Relaxed structures: In0.4375Al0.5625Sb/In0.4375Al0.5625As0.3125Sb0.6875 on In0.4375Al0.5625Sb(001)

Each layer is strained to the substrate's lattice, and an alloy is one quasirandom cell.

Bulk In0.4375Al0.5625As0.3125Sb0.6875, strained in its (001) plane (9 Al, 5 As, 7 In and 11 Sb atoms), relaxed in r2SCAN+rVV10:
32
Lattice="8.9421 0 0 0 8.9421 0 0 0 11.9967" pbc="T T T"
In 0.041 8.915 0.632
Al 4.446 0.096 0.675
Al 8.875 4.485 0.696
Al 4.561 4.402 0.776
Sb 2.229 4.454 2.143
As 6.729 4.548 2.055
Sb 6.635 8.868 2.199
Sb 2.32 0.02 2.278
Al 6.692 6.532 3.587
Al 2.238 2.289 3.694
In 6.709 2.388 3.656
Al 2.252 6.655 3.662
Sb 4.474 6.571 5.147
Sb 8.939 6.585 5.116
Sb 0.1 2.358 5.236
Sb 4.373 2.356 5.268
In 0.02 8.92 6.696
In 4.443 8.898 6.744
Al 0.136 4.5 6.814
Al 4.319 4.51 6.844
Sb 6.705 4.46 8.129
Sb 6.725 0.021 8.338
As 2.218 4.568 8.264
Sb 2.206 8.853 8.445
Al 2.137 6.539 9.815
In 6.699 2.312 9.925
In 2.234 2.386 9.882
In 6.789 6.643 9.856
As 0.101 6.552 11.27
Sb 4.375 6.669 11.324
As 4.474 2.291 11.419
As 8.935 2.372 11.364

A superlattice of the two layers (29 Al, 6 As, 19 In and 42 Sb atoms), relaxed in r2SCAN:
96
Lattice="8.9421 0 0 0 8.9421 0 0 0 36.9301" pbc="T T T"
Al 4.486 4.496 0.814
In 8.928 4.52 0.841
Al 4.508 8.901 0.798
In 8.905 8.884 0.8
Sb 6.605 4.473 2.435
Sb 2.337 4.568 2.377
Sb 2.322 8.836 2.353
Sb 6.62 8.933 2.45
In 2.28 2.234 3.945
Al 6.665 2.244 3.938
Al 6.665 6.693 3.943
Al 2.283 6.701 3.954
Sb 8.94 6.626 5.383
Sb 8.847 2.315 5.473
Sb 4.479 6.708 5.507
Sb 4.573 2.23 5.592
Al 4.498 4.496 7.036
Al 8.909 4.5 7.023
Al 4.504 8.915 7.041
In 8.907 8.914 7.036
Sb 2.24 4.473 8.476
Sb 2.329 0.003 8.557
Sb 6.695 4.566 8.58
Sb 6.609 8.851 8.663
In 2.291 2.26 10.21
In 6.659 2.256 10.215
In 2.285 6.688 10.21
Al 6.66 6.691 10.214
Sb 8.853 6.71 11.712
Sb 0.006 2.237 11.814
Sb 4.566 6.7 11.886
Sb 4.473 2.243 11.986
Al 4.501 4.5 13.426
In 8.907 4.506 13.437
Al 4.493 8.915 13.441
In 8.919 8.911 13.443
Sb 2.331 4.576 14.958
Sb 2.322 8.85 15.012
Sb 6.618 0.002 15.073
Sb 6.603 4.478 15.064
Al 6.66 2.246 16.555
In 2.277 2.27 16.57
Al 2.287 6.682 16.577
Al 6.654 6.706 16.561
Sb 8.931 6.618 17.984
Sb 8.836 2.333 18.085
Sb 4.482 6.709 18.136
Sb 4.575 2.252 18.22
Al 8.826 4.512 19.638
In 8.93 8.915 19.614
Al 4.586 4.509 19.678
Al 4.491 8.927 19.658
Sb 2.23 4.481 21.038
As 6.711 4.578 21.038
Sb 2.313 0.001 21.205
Sb 6.633 8.849 21.236
Al 2.251 2.296 22.601
In 6.688 2.399 22.624
Al 6.694 6.53 22.599
Al 2.243 6.654 22.615
Sb 0.008 6.579 24.09
Sb 4.456 6.564 24.116
Sb 0.113 2.366 24.159
Sb 4.352 2.364 24.223
In 0.026 8.932 25.645
In 4.435 8.902 25.703
Al 0.142 4.489 25.767
Al 4.31 4.506 25.808
Sb 6.708 4.455 27.08
As 2.212 4.562 27.22
Sb 6.729 0.024 27.294
Sb 2.2 8.853 27.408
In 2.229 2.389 28.838
Al 2.131 6.53 28.767
In 6.794 6.636 28.813
In 6.705 2.316 28.887
As 0.109 6.538 30.238
As 0.002 2.38 30.334
Sb 4.366 6.654 30.27
As 4.467 2.302 30.365
Al 4.431 0.096 31.584
In 0.06 8.912 31.581
Al 4.553 4.397 31.743
Al 8.887 4.483 31.687
As 6.718 4.539 33.027
Sb 6.619 8.86 33.068
Sb 2.344 0.018 33.232
Sb 2.247 4.446 33.171
Al 6.664 6.574 34.498
In 6.693 2.332 34.573
Al 2.273 2.254 34.707
Al 2.293 6.679 34.662
Sb 8.901 6.687 35.984
Sb 0.062 2.243 36.156
Sb 4.53 6.677 36.171
Sb 4.432 2.242 36.287
